Relaxed point defects in OsSrCa6Zn8C16O48 (R-3)

Each is one defect in a periodic cell, named by the atoms that it adds and removes. Nearby atoms may have rearranged, and its site needn't be the most stable one. Unless it was free, the lattice is the bulk crystal's, which may come from another functional.

One O vacancy (C16Ca6O47OsSrZn8, charge +2, atomic moments summing to 1.9 μB), loosely relaxed in r2SCAN:
79
Lattice="-4.8047 -8.322 0 -9.6094 0 0 -4.8047 -2.774 -10.6128" pbc="T T T"
O -13.822 -4.279 -9.504
C -16.808 -9.709 -9.263
O -8.499 -9.629 -9.331
O -9.095 -6.744 -9.282
C -9.611 -5.562 -9.258
C -14.513 -5.405 -9.273
O -10.892 -5.4 -9.265
O -8.819 -4.537 -9.322
O -6.488 -2.485 -9.329
O -13.211 -9.659 -9.173
C -11.939 -9.645 -9.228
O -16.11 -8.619 -9.243
O -11.264 -8.574 -9.215
O -13.882 -6.506 -9.235
O -11.423 -2.528 -9.245
O -6.159 -5.35 -9.127
Zn -14.489 -8.334 -7.977
Zn -9.58 -8.341 -8.014
Zn -11.963 -4.101 -7.998
Zn -7.239 -4.132 -7.91
O -10.83 -7.125 -6.916
C -12.09 -6.919 -6.883
O -10.308 -3.806 -6.867
O -12.899 -7.922 -6.78
C -7.239 -6.938 -6.792
O -7.75 -5.762 -6.803
O -12.559 -5.712 -6.839
O -5.499 -3.846 -6.799
O -13.102 -2.862 -6.802
O -8.302 -2.848 -6.784
C -4.783 -2.777 -6.799
C -9.596 -2.746 -6.802
O -14.949 -9.906 -6.691
O -10.145 -9.933 -6.745
O -8.011 -7.976 -6.747
O -15.571 -7.093 -6.739
Ca -12.068 -9.629 -5.369
Ca -7.267 -9.676 -5.271
Sr -9.733 -5.673 -5.34
Ca -14.41 -5.613 -5.34
O -6.63 -3.146 -3.992
O -10.888 -8.226 -3.888
O -6.682 -5.379 -3.853
C -7.303 -4.244 -3.854
O -3.82 -4.038 -3.853
O -11.368 -3.159 -3.923
C -9.617 -8.41 -3.763
O -8.812 -7.412 -3.817
O -13.691 -7.318 -3.776
O -11.651 -5.367 -3.845
C -12.146 -4.182 -3.846
O -8.575 -4.194 -3.759
O -9.059 -1.227 -3.769
C -14.418 -8.386 -3.743
O -6.093 -8.285 -3.734
O -4.31 -1.277 -3.677
Zn -5.096 -2.864 -2.801
Zn -9.719 -2.895 -2.701
Zn -12.035 -6.957 -2.635
Zn -7.22 -6.966 -2.634
O -10.357 -6.756 -1.508
C -9.625 -5.69 -1.452
O -8.339 -5.813 -1.354
O -13.085 -5.616 -1.368
O -10.164 -4.532 -1.421
O -5.366 -4.423 -1.432
O -8.114 -2.471 -1.402
O -6.146 -1.429 -1.435
C -4.736 -5.543 -1.324
O -11.1 -2.134 -1.318
C -7.42 -1.415 -1.343
O -12.835 -8.551 -1.156
O -7.467 -8.564 -1.226
O -5.463 -6.644 -1.139
C -1.592 -0.903 -1.021
Os -4.905 -8.294 -0.014
Ca -7.264 -4.16 -0.026
Ca -2.352 -4.036 -0.01
Ca -4.728 -0.034 -0.049

One O vacancy (C16Ca6O47OsSrZn8, charge +1, atomic moments summing to 1 μB), loosely relaxed in r2SCAN:
79
Lattice="-4.8047 -8.322 0 -9.6094 0 0 -4.8047 -2.774 -10.6128" pbc="T T T"
O -13.82 -4.294 -9.473
C -16.778 -9.705 -9.263
O -8.462 -9.651 -9.299
O -16.092 -8.604 -9.259
O -9.105 -6.759 -9.284
C -9.623 -5.578 -9.261
O -10.903 -5.423 -9.265
O -8.831 -4.556 -9.331
O -11.368 -2.515 -9.259
O -6.58 -2.505 -9.32
C -11.975 -9.658 -9.21
O -11.28 -8.592 -9.204
O -13.861 -6.518 -9.205
C -14.498 -5.411 -9.249
O -13.255 -9.627 -9.146
O -6.15 -5.372 -9.109
Zn -12.001 -4.084 -8.069
Zn -9.576 -8.371 -8.04
Zn -14.479 -8.297 -7.994
Zn -7.24 -4.124 -7.94
O -10.815 -7.134 -6.903
C -12.073 -6.911 -6.855
O -10.336 -3.789 -6.902
O -10.156 -9.945 -6.754
C -7.246 -6.934 -6.784
O -7.765 -5.761 -6.801
O -12.529 -5.698 -6.806
O -5.513 -3.855 -6.783
O -13.113 -2.879 -6.799
O -8.317 -2.863 -6.773
C -4.793 -2.788 -6.796
C -9.61 -2.741 -6.813
O -14.941 -9.892 -6.691
O -8.009 -7.979 -6.749
O -12.894 -7.904 -6.744
O -15.576 -7.079 -6.724
Ca -12.072 -9.645 -5.362
Ca -7.261 -9.695 -5.286
Ca -14.407 -5.609 -5.315
Sr -9.752 -5.606 -5.329
O -11.339 -3.188 -3.961
O -6.616 -3.162 -4.004
O -10.901 -8.203 -3.914
C -14.426 -8.392 -3.761
C -9.63 -8.392 -3.803
O -6.098 -8.284 -3.789
O -8.825 -7.393 -3.827
O -13.699 -7.324 -3.776
O -11.682 -5.383 -3.822
O -6.696 -5.392 -3.837
C -7.301 -4.251 -3.837
C -12.145 -4.185 -3.842
O -3.817 -4.008 -3.832
O -4.329 -1.266 -3.758
O -9.062 -1.232 -3.774
O -8.571 -4.18 -3.718
Zn -5.106 -2.823 -2.782
Zn -12.067 -6.976 -2.586
Zn -7.222 -7.014 -2.605
Zn -9.714 -2.853 -2.636
O -10.359 -6.763 -1.511
O -6.079 -1.432 -1.465
C -9.629 -5.7 -1.443
O -13.099 -5.606 -1.355
O -10.157 -4.539 -1.407
O -5.375 -4.405 -1.427
O -8.053 -2.469 -1.4
C -7.367 -1.397 -1.358
O -7.448 -8.587 -1.271
O -8.346 -5.835 -1.333
C -4.754 -5.534 -1.328
O -11.125 -2.164 -1.323
O -12.752 -8.547 -1.186
O -5.502 -6.614 -1.168
C -1.535 -0.906 -1.014
Ca -4.669 -0.032 -0.071
Os -4.923 -8.276 -0.034
Ca -7.277 -4.176 -0.023
Ca -2.358 -4.009 -0.025

One Sr vacancy (C16Ca6O48OsZn8, charge -2), loosely relaxed in r2SCAN:
79
Lattice="-4.8047 -8.322 0 -9.6094 0 0 -4.8047 -2.774 -10.6128" pbc="T T T"
O -8.507 -9.634 -9.433
O -13.703 -4.463 -9.436
O -6.624 -2.55 -9.435
O -9.116 -6.738 -9.275
O -10.888 -5.383 -9.277
O -8.826 -4.527 -9.277
C -16.836 -9.735 -9.245
C -11.982 -9.713 -9.246
O -13.274 -9.641 -9.155
O -16.128 -8.652 -9.154
O -11.286 -8.636 -9.188
O -13.843 -6.675 -9.153
C -14.429 -5.52 -9.243
C -9.61 -5.548 -9.238
O -6.1 -5.455 -9.183
O -11.447 -2.555 -9.187
Zn -11.956 -4.16 -7.953
Zn -7.229 -4.208 -7.955
Zn -14.408 -8.319 -7.893
Zn -9.643 -8.273 -7.949
O -10.216 -9.959 -6.862
O -10.775 -6.997 -6.882
O -7.77 -5.83 -6.882
O -5.479 -3.869 -6.863
O -10.275 -3.817 -6.887
O -13.122 -2.813 -6.86
C -4.801 -2.773 -6.88
O -7.983 -8.058 -6.792
C -7.258 -6.974 -6.782
C -12.021 -6.872 -6.781
O -12.599 -5.702 -6.795
O -8.245 -2.882 -6.795
C -9.547 -2.798 -6.786
O -14.868 -9.924 -6.628
O -12.804 -7.911 -6.617
O -15.574 -7.132 -6.624
Ca -16.814 -9.707 -5.313
Ca -12.011 -9.707 -5.311
Ca -14.413 -5.551 -5.311
O -3.648 -3.965 -3.998
O -6.418 -3.182 -4.003
O -4.353 -1.173 -3.997
C -9.671 -8.297 -3.838
O -6.094 -8.284 -3.76
O -10.972 -8.212 -3.826
O -13.737 -7.229 -3.757
O -6.618 -5.393 -3.827
C -7.197 -4.223 -3.843
C -11.964 -4.121 -3.842
O -11.238 -3.038 -3.831
O -9 -1.138 -3.761
C -14.416 -8.324 -3.742
O -8.941 -7.28 -3.738
O -11.45 -5.264 -3.743
O -8.443 -4.102 -3.741
Zn -11.99 -6.885 -2.665
Zn -7.262 -6.936 -2.668
Zn -9.576 -2.821 -2.671
Zn -4.812 -2.777 -2.729
O -5.374 -4.422 -1.466
O -3.095 -2.442 -1.465
O -5.946 -1.457 -1.465
O -7.775 -8.54 -1.43
O -13.118 -5.64 -1.432
C -4.789 -5.577 -1.373
C -9.608 -5.547 -1.382
O -7.934 -2.462 -1.433
C -7.238 -1.385 -1.375
C -2.386 -1.36 -1.372
O -10.391 -6.57 -1.344
O -8.331 -5.711 -1.343
O -10.105 -4.358 -1.347
O -12.592 -8.546 -1.186
O -5.517 -6.633 -1.179
O -10.716 -1.462 -1.18
Ca -12.01 -4.16 -0.003
Ca -7.208 -4.158 -0.004
Os -9.598 -0.007 -0.008
Ca -4.808 0 -0.004

One Ca vacancy (C16Ca5O48OsSrZn8, charge -2), loosely relaxed in r2SCAN:
79
Lattice="-4.8047 -8.322 0 -9.6094 0 0 -4.8047 -2.774 -10.6128" pbc="T T T"
Os -14.414 -2.78 -10.611
O -13.691 -4.47 -9.468
O -8.537 -9.67 -9.383
O -6.614 -2.539 -9.439
C -11.975 -9.703 -9.255
C -14.439 -5.522 -9.305
O -10.867 -5.411 -9.273
O -6.104 -5.43 -9.27
O -8.824 -4.517 -9.257
C -16.854 -9.766 -9.248
O -13.265 -9.638 -9.18
O -16.155 -8.685 -9.192
O -11.278 -8.628 -9.188
O -13.877 -6.683 -9.25
O -9.07 -6.737 -9.213
C -9.59 -5.555 -9.22
O -11.467 -2.587 -9.215
Zn -9.613 -8.359 -7.967
Zn -12.095 -4.169 -8.002
Zn -7.147 -4.177 -7.994
Zn -14.404 -8.282 -7.942
O -5.469 -3.837 -6.998
O -12.559 -5.789 -6.929
O -7.747 -5.775 -6.88
O -10.342 -3.809 -6.893
C -4.792 -2.783 -6.881
O -10.171 -9.935 -6.764
O -15.566 -7.102 -6.847
O -10.759 -7.109 -6.794
C -12.049 -6.943 -6.842
C -7.204 -6.947 -6.829
O -8.308 -2.903 -6.775
O -13.103 -2.821 -6.837
C -9.597 -2.77 -6.824
O -14.93 -9.921 -6.731
O -12.786 -8.007 -6.742
O -8.015 -7.976 -6.69
Sr -9.608 -5.547 -5.306
Ca -12.012 -1.389 -5.312
Ca -7.206 -1.391 -5.311
O -10.908 -8.195 -3.853
O -11.202 -3.124 -3.936
O -6.432 -3.094 -3.884
O -9.047 -1.165 -3.86
O -4.287 -1.177 -3.895
C -9.62 -8.328 -3.801
O -6.114 -8.28 -3.788
C -12.013 -4.153 -3.797
C -7.168 -4.158 -3.783
O -8.458 -3.994 -3.834
O -3.651 -3.997 -3.779
C -14.425 -8.317 -3.744
O -8.874 -7.289 -3.733
O -11.47 -5.325 -3.746
O -6.656 -5.311 -3.694
O -13.748 -7.263 -3.628
Zn -4.814 -2.817 -2.684
Zn -9.603 -2.747 -2.661
Zn -12.069 -6.921 -2.631
Zn -7.122 -6.929 -2.623
O -7.749 -8.512 -1.41
O -10.392 -6.583 -1.366
O -13.111 -5.671 -1.352
C -9.627 -5.544 -1.403
O -10.147 -4.362 -1.409
O -5.34 -4.415 -1.371
O -7.941 -2.47 -1.437
O -3.062 -2.414 -1.433
O -5.953 -1.46 -1.444
C -7.243 -1.395 -1.37
C -2.363 -1.334 -1.377
O -8.351 -5.689 -1.349
C -4.776 -5.577 -1.317
O -12.604 -8.559 -1.185
O -5.523 -6.63 -1.154
O -10.68 -1.427 -1.243
Ca -12.011 -4.162 -0.01
Ca -7.207 -4.162 -0.009
Ca -4.805 -0.002 -0.008

One Zn vacancy (C16Ca6O48OsSrZn7, charge -2), loosely relaxed in r2SCAN:
79
Lattice="-4.8047 -8.322 0 -9.6094 0 0 -4.8047 -2.774 -10.6128" pbc="T T T"
Os -14.401 -2.791 -10.579
O -8.48 -9.631 -9.426
O -13.71 -4.488 -9.421
O -6.634 -2.527 -9.425
C -16.806 -9.756 -9.225
C -11.976 -9.677 -9.224
O -11.281 -8.602 -9.249
O -9.017 -6.693 -9.204
C -14.461 -5.536 -9.221
O -10.897 -5.489 -9.202
C -9.61 -5.548 -9.191
O -6.13 -5.471 -9.245
O -8.915 -4.464 -9.206
O -11.416 -2.574 -9.249
O -13.257 -9.626 -9.049
O -16.123 -8.672 -9.049
O -13.865 -6.671 -9.045
Zn -9.584 -8.311 -8.064
Zn -12.015 -4.188 -8.063
Zn -7.228 -4.142 -8.066
Zn -14.412 -8.322 -7.854
C -4.802 -2.774 -7.061
O -10.216 -9.962 -7.034
O -5.479 -3.867 -7.033
O -13.126 -2.812 -7.036
O -10.722 -7.09 -6.786
O -7.716 -5.742 -6.788
O -10.385 -3.811 -6.791
O -14.976 -9.922 -6.66
O -12.744 -8.009 -6.659
O -7.954 -7.963 -6.69
O -15.519 -7.031 -6.657
C -12.006 -6.958 -6.733
C -7.188 -6.92 -6.734
O -12.525 -5.773 -6.687
O -8.345 -2.909 -6.689
C -9.63 -2.765 -6.736
Ca -4.846 -5.347 -5.259
Ca -2.551 -1.531 -5.261
Ca -7.008 -1.442 -5.263
Sr -9.62 -5.546 -5.193
O -9.454 -9.395 -4.369
O -13.019 -3.749 -4.373
O -6.355 -3.491 -4.371
O -6.095 -8.366 -3.88
C -14.415 -8.325 -3.881
C -9.801 -8.266 -3.912
O -11.08 -7.992 -3.868
O -13.806 -7.188 -3.884
O -6.755 -5.6 -3.864
C -7.158 -4.355 -3.909
C -11.87 -4.023 -3.916
O -10.985 -3.06 -3.875
O -8.929 -1.101 -3.882
O -8.958 -7.343 -3.607
O -11.499 -5.218 -3.613
O -8.379 -4.089 -3.603
Zn -7.159 -7.091 -2.563
Zn -12.169 -6.899 -2.563
Zn -9.501 -2.653 -2.561
O -7.718 -8.661 -1.439
O -13.25 -5.629 -1.44
O -2.875 -2.554 -1.361
O -7.859 -2.353 -1.438
C -2.27 -1.458 -1.355
O -12.704 -8.438 -1.256
O -5.554 -6.785 -1.252
C -4.929 -5.628 -1.348
O -5.575 -4.554 -1.34
O -10.566 -1.418 -1.251
C -7.212 -1.239 -1.35
O -5.96 -1.217 -1.346
O -10.552 -6.431 -1.188
O -8.377 -5.923 -1.186
C -9.611 -5.548 -1.236
O -9.905 -4.292 -1.189
Ca -9.484 -8.225 -0.044
Ca -11.994 -4.314 -0.047
Ca -7.354 -4.1 -0.039

One Os vacancy (C16Ca6O48SrZn8, charge -2), loosely relaxed in r2SCAN:
79
Lattice="-4.8047 -8.322 0 -9.6094 0 0 -4.8047 -2.774 -10.6128" pbc="T T T"
Ca -16.813 -6.939 -10.611
Ca -12.008 -6.94 -10.609
Ca -9.606 -2.777 -10.61
O -13.298 -9.605 -9.234
O -16.08 -8.652 -9.237
O -11.29 -8.635 -9.21
O -13.86 -6.722 -9.236
O -9.051 -6.715 -9.186
C -9.607 -5.553 -9.169
O -10.891 -5.454 -9.191
O -6.097 -5.469 -9.21
O -8.879 -4.492 -9.191
O -11.435 -2.556 -9.209
C -16.826 -9.723 -9.146
C -11.998 -9.719 -9.147
C -14.414 -5.539 -9.146
O -8.468 -9.636 -9.034
O -13.713 -4.499 -9.035
O -6.643 -2.525 -9.042
Zn -9.62 -8.391 -8.041
Zn -14.413 -8.327 -8.047
Zn -12.059 -4.123 -8.041
Zn -7.146 -4.144 -8.043
O -14.974 -9.896 -6.771
O -12.771 -8.029 -6.771
O -15.486 -7.054 -6.773
O -10.728 -7.138 -6.827
C -12.005 -6.991 -6.783
C -7.159 -6.913 -6.784
O -7.67 -5.732 -6.831
O -10.417 -3.788 -6.833
C -9.65 -2.756 -6.785
O -7.935 -7.934 -6.672
O -12.502 -5.807 -6.673
O -8.377 -2.916 -6.675
C -4.803 -2.779 -6.677
O -10.094 -9.908 -6.648
O -5.593 -3.796 -6.645
O -13.136 -2.954 -6.641
Ca -14.41 -5.552 -5.313
Sr -9.603 -5.551 -5.321
Ca -12.007 -1.391 -5.312
Ca -7.203 -1.391 -5.312
O -6.074 -8.149 -3.975
O -13.618 -7.305 -3.972
O -9.117 -1.194 -3.967
C -14.408 -8.323 -3.939
O -10.833 -8.189 -3.94
O -6.71 -5.296 -3.943
O -11.274 -3.171 -3.943
C -9.56 -8.349 -3.831
O -8.794 -7.316 -3.783
O -11.539 -5.372 -3.785
C -12.05 -4.191 -3.831
C -7.204 -4.112 -3.833
O -3.723 -4.051 -3.842
O -8.482 -3.963 -3.787
O -6.436 -3.075 -3.845
O -4.235 -1.209 -3.844
Zn -12.068 -6.959 -2.573
Zn -7.153 -6.98 -2.575
Zn -4.795 -2.777 -2.566
Zn -9.589 -2.709 -2.572
O -12.565 -8.577 -1.573
O -5.498 -6.605 -1.584
O -10.744 -1.465 -1.583
C -4.796 -5.565 -1.471
C -7.21 -1.383 -1.469
C -2.385 -1.379 -1.47
O -7.776 -8.546 -1.408
O -10.332 -6.61 -1.427
O -13.113 -5.634 -1.407
O -8.32 -5.649 -1.428
C -9.604 -5.549 -1.449
O -10.16 -4.386 -1.431
O -5.349 -4.382 -1.381
O -7.918 -2.468 -1.407
O -3.13 -2.451 -1.38
O -5.91 -1.498 -1.384

One C vacancy (C15Ca6O48OsSrZn8, charge -4), loosely relaxed in r2SCAN:
79
Lattice="-4.8047 -8.322 0 -9.6094 0 0 -4.8047 -2.774 -10.6128" pbc="T T T"
Ca -9.551 -2.781 -10.559
Ca -11.899 -7.002 -10.537
Ca -7.283 -6.909 -10.519
O -17.98 -9.549 -9.675
O -9.37 -6.783 -9.501
O -6.521 -2.6 -9.49
O -8.861 -4.607 -9.365
O -13.688 -4.403 -9.428
C -11.872 -9.764 -9.28
C -16.744 -9.691 -9.341
O -13.841 -6.629 -9.263
C -9.725 -5.551 -9.333
C -14.402 -5.479 -9.28
O -13.151 -9.668 -9.217
O -11.134 -8.713 -9.203
O -16.031 -8.608 -9.167
O -6.083 -5.403 -9.182
O -10.988 -5.29 -9.228
O -11.376 -2.51 -9.22
Zn -7.133 -4.25 -7.881
Zn -9.682 -8.367 -7.765
Zn -12.039 -4.041 -7.843
Zn -14.475 -8.493 -7.72
O -8.018 -6.092 -7.299
O -3.684 -2.438 -7.305
O -12.55 -8.1 -7.009
C -7.316 -7.072 -6.908
C -12.008 -6.956 -6.912
O -10.714 -6.88 -6.872
O -12.738 -5.906 -6.858
C -4.873 -2.656 -6.921
O -7.903 -8.226 -6.786
O -5.283 -3.862 -6.751
O -10.455 -9.958 -6.729
O -6.065 -6.924 -6.667
O -8.021 -3.5 -6.475
O -11.27 -3.734 -6.192
O -14.626 -9.438 -6.143
Sr -9.539 -5.055 -5.563
Ca -11.734 -1.718 -5.483
Ca -7.755 -1.629 -5.521
Ca -14.384 -5.546 -5.315
O -10.925 -8.275 -3.893
C -9.634 -8.315 -3.913
O -8.95 -7.218 -3.915
O -6.665 -5.33 -3.881
O -3.634 -4.008 -3.902
O -6.434 -3.1 -3.859
O -4.213 -1.13 -3.948
O -13.719 -7.261 -3.824
C -7.178 -4.135 -3.754
C -14.43 -8.343 -3.669
O -6.1 -8.284 -3.685
O -11.428 -5.312 -3.745
C -11.959 -4.147 -3.734
O -8.438 -4.023 -3.556
O -11.253 -3.091 -3.529
O -9.007 -1.129 -3.48
Zn -11.984 -6.984 -2.702
Zn -7.286 -6.946 -2.74
Zn -4.753 -2.701 -2.75
Zn -9.588 -2.748 -2.421
O -5.364 -4.42 -1.55
O -13.078 -5.601 -1.515
O -7.754 -8.493 -1.428
O -10.338 -6.632 -1.378
O -8.314 -5.696 -1.354
C -9.601 -5.575 -1.353
C -4.75 -5.554 -1.449
O -3.107 -2.392 -1.388
O -5.884 -1.445 -1.433
O -10.142 -4.412 -1.254
O -7.86 -2.464 -1.289
C -7.17 -1.386 -1.324
C -2.389 -1.323 -1.328
O -12.531 -8.538 -1.206
O -5.462 -6.621 -1.244
O -10.722 -1.439 -1.108
Os -14.336 -8.299 -0.05

One interstitial O atom (C16Ca6O49OsSrZn8, charge -2), loosely relaxed in r2SCAN:
81
Lattice="-4.8047 -8.322 0 -9.6094 0 0 -4.8047 -2.774 -10.6128" pbc="T T T"
Ca -14.403 -10.966 -10.56
Ca -11.839 -6.932 -10.599
Ca -7.312 -7.056 -10.436
O -9.5 -6.508 -10.075
O -17.952 -9.644 -9.63
O -15.834 -8.91 -9.473
C -9.785 -5.437 -9.451
O -13.668 -4.442 -9.471
C -16.707 -9.869 -9.391
O -6.492 -2.56 -9.374
C -14.385 -5.51 -9.325
O -6.056 -5.45 -9.288
O -8.917 -4.492 -9.255
C -11.837 -9.719 -9.172
O -13.79 -6.659 -9.233
O -11.443 -2.721 -9.159
O -13.125 -9.652 -9.077
O -11.135 -8.643 -9.117
O -11.025 -5.307 -9.118
O -7.914 -7.272 -8.201
Zn -14.422 -8.335 -8.021
Zn -7.196 -4.298 -8.039
Zn -12.055 -4.138 -7.86
Zn -9.541 -8.27 -7.8
C -7.384 -7.072 -6.948
O -5.401 -3.798 -6.861
O -10.212 -9.895 -6.772
C -12.128 -6.87 -6.763
O -10.855 -6.943 -6.834
O -13.079 -2.674 -6.847
C -4.761 -2.695 -6.835
O -12.835 -7.948 -6.665
O -15.689 -7.569 -6.735
O -12.731 -5.724 -6.735
O -10.305 -3.907 -6.725
O -8.234 -3.058 -6.723
C -9.525 -2.894 -6.723
O -14.792 -10.023 -6.643
O -7.329 -5.699 -6.64
O -8.248 -7.729 -6.063
Ca -5.176 -5.709 -5.482
Ca -16.702 -9.527 -5.34
Sr -9.365 -5.701 -5.258
Ca -7.289 -1.416 -5.316
O -3.691 -4.073 -4.053
O -6.439 -3.171 -3.968
O -10.922 -8.257 -3.878
O -11.439 -5.302 -3.88
C -12.019 -4.151 -3.93
O -11.303 -3.069 -3.893
O -4.275 -1.22 -3.864
O -13.72 -7.204 -3.83
O -6.856 -5.374 -3.833
C -7.266 -4.146 -3.81
O -9.059 -1.112 -3.753
C -9.635 -8.388 -3.709
C -14.427 -8.275 -3.724
O -6.102 -8.188 -3.668
O -8.529 -3.916 -3.741
O -8.946 -7.351 -3.451
Zn -12.009 -6.896 -2.69
Zn -4.721 -2.845 -2.706
Zn -9.68 -2.727 -2.535
Zn -7.217 -6.955 -2.443
O -5.457 -4.521 -1.771
O -13.132 -5.614 -1.533
C -4.799 -5.595 -1.525
O -3.016 -2.497 -1.465
O -10.404 -6.567 -1.441
C -9.665 -5.515 -1.378
O -10.201 -4.349 -1.356
O -7.89 -2.469 -1.424
O -5.9 -1.462 -1.405
C -7.192 -1.395 -1.371
O -7.77 -8.59 -1.285
O -12.565 -8.548 -1.251
O -8.381 -5.657 -1.255
C -2.365 -1.402 -1.327
O -5.497 -6.663 -1.227
O -10.674 -1.448 -1.208
Os -14.357 -8.322 -0.044

One interstitial Sr atom (C16Ca6O48OsSr2Zn8, charge +2), loosely relaxed in r2SCAN:
81
Lattice="-4.8047 -8.322 0 -9.6094 0 0 -4.8047 -2.774 -10.6128" pbc="T T T"
O -13.719 -4.475 -9.762
O -13.17 -9.789 -9.661
C -14.469 -5.462 -9.48
C -11.912 -9.823 -9.443
O -8.619 -9.822 -9.39
O -16.363 -8.63 -9.431
O -6.136 -5.418 -9.357
O -6.5 -2.653 -9.433
C -16.94 -9.757 -9.325
O -9.174 -6.782 -9.295
O -8.901 -4.563 -9.323
O -11.293 -8.718 -9.229
C -9.664 -5.599 -9.241
O -10.953 -5.428 -9.218
O -13.85 -6.594 -9.114
O -11.385 -2.482 -9.115
Zn -9.6 -8.459 -8.114
Zn -7.284 -4.103 -8.146
Sr -14.468 -8.781 -7.924
Zn -11.724 -4.092 -7.926
Zn -14.136 -5.722 -7.307
O -10.11 -10.102 -6.851
O -10.616 -7.178 -6.865
O -7.733 -5.755 -6.939
O -5.382 -4.008 -6.937
C -4.677 -2.884 -6.897
O -8.259 -2.782 -6.9
O -7.763 -8.002 -6.833
C -7.154 -6.872 -6.791
O -10.11 -4.048 -6.773
O -13.006 -2.951 -6.843
C -11.865 -7.049 -6.687
O -12.354 -5.802 -6.638
C -9.522 -2.926 -6.577
O -12.659 -8.016 -6.501
O -15.456 -6.915 -6.517
O -10.15 -1.911 -6.122
Ca -7.129 -1.538 -5.162
Ca -7.353 -9.65 -5.1
Sr -9.584 -5.802 -5.127
Ca -5.085 -5.511 -4.629
O -6.367 -3.51 -4.059
O -4.74 -1.459 -4.132
C -9.709 -8.512 -3.957
O -10.899 -8.025 -3.966
O -7.23 -5.55 -3.965
C -7.407 -4.261 -3.967
O -8.577 -3.778 -4.037
O -8.672 -7.768 -3.932
O -3.663 -3.974 -3.879
O -6.014 -8.174 -3.764
O -11.276 -3.032 -3.763
C -14.339 -8.294 -3.675
O -11.464 -5.259 -3.664
C -11.99 -4.101 -3.749
O -8.96 -1.108 -3.68
O -13.63 -7.21 -3.643
Zn -4.842 -2.858 -2.622
Zn -9.678 -2.722 -2.58
Zn -7.227 -7.027 -2.49
Zn -12.004 -6.938 -2.51
O -5.461 -4.503 -1.559
O -5.984 -1.525 -1.626
O -10.316 -6.612 -1.455
O -8.328 -5.609 -1.534
O -7.958 -2.531 -1.528
O -3.145 -2.438 -1.522
C -7.27 -1.458 -1.477
O -7.839 -8.554 -1.417
O -13.172 -5.671 -1.357
C -4.835 -5.628 -1.376
C -9.609 -5.531 -1.45
C -2.439 -1.364 -1.418
O -10.154 -4.372 -1.317
O -10.762 -1.456 -1.283
O -12.583 -8.61 -1.229
O -5.56 -6.69 -1.208
Ca -4.955 -0.138 -0.15
Ca -2.506 -4.082 -0.095
Os -9.619 -0.057 -0.137
Ca -7.233 -4.197 -0.033

One interstitial Ca atom (C16Ca7O48OsSrZn8, charge +2), loosely relaxed in r2SCAN:
81
Lattice="-4.8047 -8.322 0 -9.6094 0 0 -4.8047 -2.774 -10.6128" pbc="T T T"
O -8.714 -9.66 -9.463
O -9.452 -6.832 -9.546
O -10.803 -5.056 -9.465
O -8.588 -4.777 -9.504
C -9.613 -5.555 -9.433
O -13.631 -4.292 -9.411
O -6.505 -2.723 -9.429
O -16.261 -10.556 -9.283
C -12.049 -9.985 -9.311
C -17.041 -9.54 -9.321
O -11.542 -8.81 -9.329
O -15.444 -5.623 -9.32
C -14.172 -5.468 -9.334
O -13.309 -10.143 -9.158
O -16.561 -8.36 -9.198
O -13.41 -6.491 -9.248
Ca -14.442 -8.334 -8.513
Zn -9.837 -8.419 -8.251
Zn -6.98 -4.323 -8.239
Zn -12.001 -3.919 -8.196
O -10.689 -7.011 -7.074
O -10.205 -9.913 -6.951
O -7.707 -5.747 -7.018
O -10.403 -3.652 -6.978
C -4.814 -2.738 -6.979
O -5.517 -3.816 -6.933
O -13.139 -2.805 -6.944
C -11.935 -6.944 -6.79
O -12.609 -8.088 -6.725
O -15.416 -6.866 -6.695
C -7.14 -6.856 -6.703
O -12.504 -5.835 -6.551
C -9.656 -2.669 -6.639
O -15.023 -9.78 -6.547
O -7.809 -7.875 -6.391
O -8.439 -2.845 -6.359
Zn -14.278 -8.127 -5.784
Sr -9.603 -5.458 -5.363
Ca -4.77 -5.205 -5.204
Ca -6.945 -1.539 -5.169
Ca -2.627 -1.527 -5.176
O -3.494 -3.653 -4.122
O -6.256 -3.452 -4.103
O -4.637 -1.134 -4.108
O -11.081 -7.977 -3.958
O -13.889 -7.332 -3.96
O -6.744 -5.612 -3.97
O -10.939 -3.187 -4.024
C -9.807 -8.228 -3.883
C -7.142 -4.381 -3.865
C -11.883 -4.067 -3.931
O -11.62 -5.301 -3.795
O -8.973 -7.294 -3.702
O -8.355 -4.103 -3.65
C -14.508 -8.47 -3.636
O -6.179 -8.483 -3.589
O -8.987 -1.213 -3.616
Zn -4.811 -2.757 -2.734
Zn -7.27 -6.973 -2.528
Zn -11.979 -6.922 -2.514
Zn -9.583 -2.842 -2.489
O -5.345 -4.493 -1.739
O -3.071 -2.409 -1.741
O -6.006 -1.452 -1.709
C -4.766 -5.63 -1.511
C -7.279 -1.403 -1.455
O -7.798 -8.537 -1.356
O -13.097 -5.677 -1.448
C -2.392 -1.34 -1.449
O -12.619 -8.555 -1.268
O -5.506 -6.673 -1.302
O -10.347 -6.632 -1.277
O -8.33 -5.674 -1.284
C -9.612 -5.573 -1.327
O -10.179 -4.412 -1.334
O -7.943 -2.485 -1.342
O -10.737 -1.488 -1.209
Ca -6.937 -4.19 -0.109
Ca -2.529 -3.948 -0.13
Ca -4.947 -0.224 -0.068
Os -9.628 -0.031 -0.096
